Relaxed structures from a DFT study of EtNH2 adsorbed on fluorinated monoclinic HfO2(-111), with 18.3 F per nm²

They can include metastable forms and reference structures, such as a clean host or a free molecule. Learned potentials proposed many of the starting structures, and made any amorphous part.

A slab (C2F48H7Hf36NO48), relaxed in r2SCAN+rVV10 with the first 48 atoms held:
142
Lattice="11.8704 0 0 -4.9449 11.0328 0 0 0 32" pbc="T T F"
F 9.338 1.95 5.002
F 3.736 5.632 5
F -1.868 9.308 5
F 0.893 5.012 5.549
F 6.496 1.331 5.55
F 7.156 8.689 5.55
F 2.478 2.905 5.79
F 8.741 6.584 5.793
F 3.136 10.257 5.793
F -0.059 2.375 5.91
F 6.208 6.051 5.912
F 0.603 9.726 5.913
F 7.902 3.656 6.112
F 2.297 7.333 6.113
F -3.308 11.009 6.113
F 10.588 0.273 6.436
F 4.982 3.952 6.436
F -0.624 7.63 6.437
O 4.238 0.622 6.831
Hf 9.644 2.478 6.787
O -1.368 4.301 6.831
Hf 4.039 6.155 6.787
O 4.898 7.978 6.832
Hf -1.566 9.832 6.787
Hf 6.326 0.195 7.047
Hf 0.721 3.875 7.045
Hf 6.986 7.552 7.046
Hf 3.796 2.488 7.232
Hf -1.809 6.166 7.234
Hf 4.457 9.844 7.234
F 8.348 0.873 7.5
F 2.743 4.551 7.499
F -2.862 8.229 7.502
Hf 0.484 0.349 7.714
Hf 6.749 4.027 7.713
Hf 1.143 7.705 7.713
F 1.806 2.053 7.871
O 5.873 2.157 7.941
F 8.072 5.729 7.873
O 0.267 5.835 7.941
F 2.467 9.407 7.875
O 6.533 9.512 7.942
O -0.677 2.062 8.205
O 5.588 5.74 8.205
O -0.017 9.419 8.206
O 8.494 3.226 8.455
O 2.889 6.904 8.455
O -2.716 10.583 8.455
O 3.812 2.915 9.185
O -1.791 6.587 9.173
O 4.473 10.274 9.166
O 6.597 0.208 9.492
O 1.01 3.889 9.51
O 7.264 7.554 9.476
O 0.212 0.255 9.816
O 6.475 3.931 9.821
O 0.877 7.603 9.816
Hf 5.488 1.986 10.133
Hf -0.111 5.657 10.111
Hf 6.169 9.325 10.084
O 4.865 7.779 10.249
O 4.209 0.416 10.284
Hf -0.284 2.327 10.298
O -1.402 4.102 10.26
Hf 5.979 5.995 10.292
Hf 0.369 9.669 10.286
O 9.643 1.687 10.545
Hf 8.531 3.468 10.513
O 4.029 5.366 10.544
Hf 2.933 7.155 10.493
O -1.579 9.037 10.511
Hf -2.684 10.813 10.505
Hf 8.351 0.132 10.707
Hf -2.846 7.482 10.725
Hf 2.777 3.789 10.753
O 1.771 1.844 10.986
O 8.033 5.528 10.979
O 2.419 9.205 10.988
O 7.257 1.908 11.341
O -3.974 9.248 11.326
O 1.647 5.586 11.369
O 5.089 10.202 11.626
O 4.416 2.835 11.704
O -1.151 6.555 11.656
O -0.221 2.651 12.343
O 6.018 6.298 12.334
O 0.386 9.878 12.348
O 8.884 3.716 12.624
O 3.274 7.389 12.599
O -2.352 10.996 12.586
O 3.038 10.966 12.839
F 0.138 0.09 12.913
O 2.383 3.614 12.926
F 6.42 3.769 12.936
O -3.241 7.312 12.86
Hf 1.489 1.751 13.053
Hf 7.746 5.456 13.058
F 0.817 7.384 13.149
Hf 2.138 9.123 13.083
F 5.577 1.194 13.341
F 6.159 8.604 13.319
F -0.11 5.013 13.435
Hf 2.028 5.605 13.59
Hf 5.094 10.644 13.564
Hf 7.606 1.915 13.727
Hf 4.511 3.288 13.748
Hf -1.22 6.985 13.664
Hf -3.678 9.309 13.718
O 9.703 1.502 13.856
O 4.07 5.191 13.855
Hf 4.873 7.029 14.034
O -1.624 8.885 13.958
Hf -0.742 10.671 14.01
Hf -1.375 3.352 14.062
F 3.303 1.667 14.187
F -2.421 5.473 14.38
F 3.916 9.155 14.363
F 0.408 2.191 14.693
F 6.594 5.802 14.682
F 1.017 9.569 14.697
F 2.755 7.047 14.896
F -2.938 10.793 14.906
F 6.059 2.799 14.998
F 8.467 3.308 14.967
F 6.411 10.264 15.013
F 7.581 0.713 15.216
F 1.61 4.739 15.239
F 8.02 8.157 15.222
F -0.289 6.814 15.328
F 4.5 0.233 15.806
F 5.184 7.484 15.844
F -1.043 3.823 15.86
N 3.782 3.334 15.978
H 2.766 3.346 16.053
H 4.087 2.43 16.345
H 3.82 5.339 16.569
H 5.374 4.507 16.687
C 4.302 4.408 16.868
C 4.026 4.118 18.329
H 2.953 4.032 18.514
H 4.509 3.19 18.644
H 4.412 4.926 18.95

A slab (C2F48H7Hf36NO48), relaxed in r2SCAN+rVV10 with the first 48 atoms held:
142
Lattice="11.8704 0 0 -4.9449 11.0328 0 0 0 32" pbc="T T F"
F 9.338 1.95 5.002
F 3.736 5.632 5
F -1.868 9.308 5
F 0.893 5.012 5.549
F 6.496 1.331 5.55
F 7.156 8.689 5.55
F 2.478 2.905 5.79
F 8.741 6.584 5.793
F 3.136 10.257 5.793
F -0.059 2.375 5.91
F 6.208 6.051 5.912
F 0.603 9.726 5.913
F 7.902 3.656 6.112
F 2.297 7.333 6.113
F -3.308 11.009 6.113
F 10.588 0.273 6.436
F 4.982 3.952 6.436
F -0.624 7.63 6.437
O 4.238 0.622 6.831
Hf 9.644 2.478 6.787
O -1.368 4.301 6.831
Hf 4.039 6.155 6.787
O 4.898 7.978 6.832
Hf -1.566 9.832 6.787
Hf 6.326 0.195 7.047
Hf 0.721 3.875 7.045
Hf 6.986 7.552 7.046
Hf 3.796 2.488 7.232
Hf -1.809 6.166 7.234
Hf 4.457 9.844 7.234
F 8.348 0.873 7.5
F 2.743 4.551 7.499
F -2.862 8.229 7.502
Hf 0.484 0.349 7.714
Hf 6.749 4.027 7.713
Hf 1.143 7.705 7.713
F 1.806 2.053 7.871
O 5.873 2.157 7.941
F 8.072 5.729 7.873
O 0.267 5.835 7.941
F 2.467 9.407 7.875
O 6.533 9.512 7.942
O -0.677 2.062 8.205
O 5.588 5.74 8.205
O -0.017 9.419 8.206
O 8.494 3.226 8.455
O 2.889 6.904 8.455
O -2.716 10.583 8.455
O 3.814 2.909 9.172
O -1.793 6.596 9.166
O 4.473 10.271 9.187
O 6.615 0.212 9.511
O 0.999 3.877 9.475
O 7.257 7.563 9.493
O 0.209 0.253 9.822
O 6.483 3.926 9.816
O 0.871 7.61 9.815
Hf 5.494 1.98 10.11
Hf -0.096 5.648 10.083
Hf 6.148 9.341 10.135
O -1.401 4.101 10.248
O 4.204 0.425 10.261
Hf -0.286 2.317 10.292
Hf 5.974 5.992 10.286
O 4.869 7.771 10.283
Hf 0.376 9.683 10.299
O 9.634 1.689 10.545
Hf 8.538 3.477 10.493
O 4.026 5.36 10.511
Hf 2.92 7.136 10.504
O -1.567 9.042 10.545
Hf -2.679 10.824 10.513
Hf 2.76 3.804 10.724
Hf -2.859 7.487 10.707
Hf 8.382 0.112 10.754
O 1.767 1.851 10.979
O 8.024 5.527 10.988
O 2.431 9.199 10.987
O 1.631 5.571 11.325
O -3.953 9.263 11.341
O 7.252 1.909 11.369
O -1.177 6.524 11.626
O 4.454 2.878 11.655
O 5.076 10.19 11.705
O -0.247 2.62 12.334
O 5.991 6.201 12.348
O 0.439 10.006 12.344
O 2.619 0.038 12.624
O 8.879 3.711 12.599
O 3.253 7.319 12.586
O -3.228 7.289 12.84
F 0.155 0.091 12.936
O 2.364 3.635 12.859
F 0.798 7.445 12.912
O 3.042 10.969 12.927
Hf 1.481 1.779 13.058
F 6.421 3.707 13.147
Hf 7.743 5.445 13.083
Hf 2.149 9.106 13.054
F -0.106 4.927 13.319
F 6.238 8.55 13.341
F 5.495 1.336 13.434
Hf 7.633 1.928 13.591
Hf -1.172 6.966 13.563
Hf 4.384 3.308 13.663
Hf 1.927 5.632 13.717
Hf -3.605 9.271 13.727
Hf 5.17 10.643 13.749
O 9.674 1.514 13.856
O -1.508 8.857 13.856
Hf -1.392 3.352 14.033
O 3.981 5.207 13.958
Hf 4.863 6.994 14.009
Hf -0.715 10.707 14.062
F 3.964 9.023 14.187
F 3.184 1.796 14.38
F -2.349 5.478 14.363
F 0.329 2.125 14.682
F 6.622 5.892 14.697
F 1.068 9.546 14.693
F 8.358 3.371 14.895
F 2.666 7.116 14.905
F 0.146 6.586 15.012
F 6.719 10.155 14.998
F -2.743 10.663 14.967
F 7.215 1.062 15.239
F 1.755 4.479 15.221
F 8.241 8.069 15.216
F 5.316 3.136 15.327
F -1.083 3.806 15.843
F 5.161 7.588 15.805
F 4.562 0.146 15.86
N 4.44 10.688 15.979
H 3.424 10.698 16.053
H 4.748 9.786 16.345
H 9.42 1.661 16.566
H 10.974 0.832 16.688
C 9.903 0.732 16.867
C 9.623 0.444 18.329
H 8.55 0.358 18.51
H 5.161 10.551 18.647
H 10.005 1.256 18.948

A slab (C2F48H7Hf36NO48), relaxed in r2SCAN+rVV10 with the first 48 atoms held:
142
Lattice="11.8704 0 0 -4.9449 11.0328 0 0 0 32" pbc="T T F"
F 9.338 1.95 5.002
F 3.736 5.632 5
F -1.868 9.308 5
F 0.893 5.012 5.549
F 6.496 1.331 5.55
F 7.156 8.689 5.55
F 2.478 2.905 5.79
F 8.741 6.584 5.793
F 3.136 10.257 5.793
F -0.059 2.375 5.91
F 6.208 6.051 5.912
F 0.603 9.726 5.913
F 7.902 3.656 6.112
F 2.297 7.333 6.113
F -3.308 11.009 6.113
F 10.588 0.273 6.436
F 4.982 3.952 6.436
F -0.624 7.63 6.437
O 4.238 0.622 6.831
Hf 9.644 2.478 6.787
O -1.368 4.301 6.831
Hf 4.039 6.155 6.787
O 4.898 7.978 6.832
Hf -1.566 9.832 6.787
Hf 6.326 0.195 7.047
Hf 0.721 3.875 7.045
Hf 6.986 7.552 7.046
Hf 3.796 2.488 7.232
Hf -1.809 6.166 7.234
Hf 4.457 9.844 7.234
F 8.348 0.873 7.5
F 2.743 4.551 7.499
F -2.862 8.229 7.502
Hf 0.484 0.349 7.714
Hf 6.749 4.027 7.713
Hf 1.143 7.705 7.713
F 1.806 2.053 7.871
O 5.873 2.157 7.941
F 8.072 5.729 7.873
O 0.267 5.835 7.941
F 2.467 9.407 7.875
O 6.533 9.512 7.942
O -0.677 2.062 8.205
O 5.588 5.74 8.205
O -0.017 9.419 8.206
O 8.494 3.226 8.455
O 2.889 6.904 8.455
O -2.716 10.583 8.455
O 3.812 2.916 9.185
O -1.791 6.587 9.173
O 4.472 10.274 9.166
O 6.597 0.208 9.493
O 1.01 3.889 9.51
O 7.264 7.554 9.476
O 0.212 0.255 9.816
O 6.475 3.931 9.821
O 0.877 7.604 9.816
Hf 5.488 1.986 10.134
Hf -0.111 5.658 10.111
Hf 6.169 9.325 10.084
O 4.865 7.779 10.249
O 4.209 0.416 10.284
Hf -0.284 2.328 10.298
O -1.402 4.102 10.26
Hf 5.979 5.995 10.292
Hf 0.369 9.669 10.287
O 9.643 1.687 10.546
Hf 8.531 3.468 10.513
O 4.028 5.367 10.544
Hf 2.933 7.155 10.492
O -1.579 9.037 10.511
Hf -2.685 10.814 10.505
Hf 8.351 0.132 10.707
Hf -2.846 7.482 10.725
Hf 2.777 3.789 10.753
O 1.771 1.844 10.986
O 8.033 5.528 10.98
O 2.419 9.205 10.988
O 7.257 1.908 11.341
O -3.974 9.249 11.326
O 1.647 5.587 11.369
O 5.089 10.202 11.626
O 4.416 2.835 11.704
O -1.151 6.556 11.656
O -0.221 2.651 12.343
O 6.018 6.298 12.334
O 0.386 9.879 12.348
O 8.884 3.716 12.624
O 3.274 7.389 12.599
O -2.352 10.997 12.586
O 3.038 10.966 12.84
F 0.138 0.091 12.912
O 2.382 3.614 12.926
F 6.42 3.769 12.935
O -3.241 7.312 12.859
Hf 1.489 1.751 13.053
Hf 7.746 5.456 13.058
F 0.816 7.385 13.149
Hf 2.138 9.123 13.083
F 5.578 1.195 13.341
F 6.16 8.604 13.319
F -0.11 5.014 13.434
Hf 2.028 5.606 13.59
Hf 5.094 10.644 13.563
Hf 7.606 1.916 13.726
Hf 4.511 3.288 13.748
Hf -1.221 6.985 13.664
Hf -3.678 9.31 13.718
O 9.703 1.502 13.856
O 4.069 5.192 13.855
Hf 4.873 7.03 14.033
O -1.624 8.885 13.958
Hf -0.742 10.671 14.009
Hf -1.375 3.352 14.062
F 3.303 1.668 14.186
F -2.421 5.473 14.38
F 3.916 9.156 14.363
F 0.408 2.192 14.692
F 6.593 5.802 14.682
F 1.018 9.57 14.697
F 2.754 7.049 14.895
F -2.938 10.794 14.906
F 6.059 2.8 14.998
F 8.467 3.308 14.967
F 6.412 10.264 15.012
F 7.581 0.714 15.216
F 1.609 4.742 15.239
F 8.021 8.157 15.222
F -0.291 6.814 15.328
F 4.5 0.233 15.805
F 5.183 7.484 15.843
F -1.043 3.823 15.86
H 2.762 3.345 16.048
N 3.779 3.334 15.977
H 4.083 2.432 16.346
H 3.828 5.343 16.552
H 5.369 4.495 16.706
C 4.294 4.41 16.867
C 3.984 4.137 18.325
H 2.906 4.067 18.487
H 4.447 3.206 18.659
H 4.367 4.947 18.946
